Relaxed surfaces of Au2Li (R-3m)

Miller indices refer to the conventional cell with roughly a = 2.9 Å, c = 20.5 Å. A slab's termination, or an adsorbate's site, needn't be the most stable one. Unless it was free, the lattice is the bulk crystal's, which may come from another functional.

A (0001) slab (4 Au and 2 Li atoms), relaxed in r2SCAN+rVV10:
6
Lattice="2.8383 0 0 -1.4192 2.4581 0 0 0 25.2744" pbc="T T F"
Au 0 0 7.176
Li 0 1.639 9.223
Au 1.419 0.819 11.328
Au 0 1.639 13.947
Li 1.419 0.819 16.051
Au 0 0 18.098

A (01-12) slab (12 Au and 6 Li atoms), relaxed in r2SCAN+rVV10:
18
Lattice="2.8383 0 0 0 7.0292 0 0 0 28.7487" pbc="T T F"
Li 1.419 1.275 7.648
Au 0 6.06 8.111
Au 1.419 3.852 9.234
Au 0 1.408 9.809
Li 0 5.884 10.631
Au 0 3.513 11.813
Au 1.419 0.66 12.156
Li 1.419 5.316 13.153
Au 1.419 2.885 14.197
Au 0 0.133 14.552
Li 0 4.731 15.596
Au 0 2.358 16.593
Au 1.419 6.534 16.936
Li 1.419 4.163 18.118
Au 1.419 1.61 18.94
Au 0 6.195 19.515
Au 1.419 3.987 20.638
Li 0 1.743 21.1

A (1 0 -1 13) slab (20 Au and 10 Li atoms), relaxed in r2SCAN+rVV10:
30
Lattice="2.8383 0 0 -1.4192 12.6562 0 0 0 28.8338" pbc="T T F"
Au 0 8.424 7.331
Li 1.419 6.329 8.204
Au 1.419 10.599 8.538
Au 1.419 0.021 9.79
Li 0 8.636 9.773
Au 0 4.839 9.89
Au 0 2.119 10.993
Li 1.419 10.826 11.102
Au 1.419 6.935 11.167
Li 1.419 0.308 12.392
Au 1.419 4.115 12.43
Au 0 9.009 12.451
Li 0 2.333 13.737
Au 1.419 11.101 13.736
Au 0 6.177 13.783
Au 1.419 0.517 15.051
Li 1.419 4.361 15.097
Au 1.419 8.249 15.098
Au 0 2.579 16.404
Li 0 6.386 16.442
Au 0 10.342 16.382
Li 1.419 8.525 17.732
Au 1.419 12.416 17.667
Au 1.419 4.575 17.84
Au 1.419 1.855 18.943
Au 0 6.673 19.043
Li 0 10.714 19.061
Au 1.419 8.752 20.295
Li 0 0.365 20.63
Au 0 10.927 21.503

A (01-15) slab (14 Au and 7 Li atoms), relaxed in r2SCAN+rVV10:
21
Lattice="2.8383 0 0 1.4192 7.9691 0 0 0 30.4447" pbc="T T F"
Au 2.838 5.314 8.531
Li 1.419 7.812 8.783
Au 1.419 2.872 9.101
Au 2.838 6.907 10.836
Li 2.838 4.262 10.884
Au 2.838 1.5 11.142
Au 1.419 5.488 12.858
Li 1.419 2.912 13.047
Au 1.419 0.335 13.377
Au 2.838 4.264 14.978
Li 2.838 1.651 15.222
Au 1.419 7.008 15.467
Au 1.419 2.967 17.068
Li 1.419 0.39 17.398
Au 2.838 5.783 17.587
Au 2.838 1.802 19.303
Au 1.419 4.365 19.609
Li 1.419 7.009 19.561
Au 1.419 0.43 21.343
Li 2.838 3.46 21.662
Au 1.419 5.957 21.914
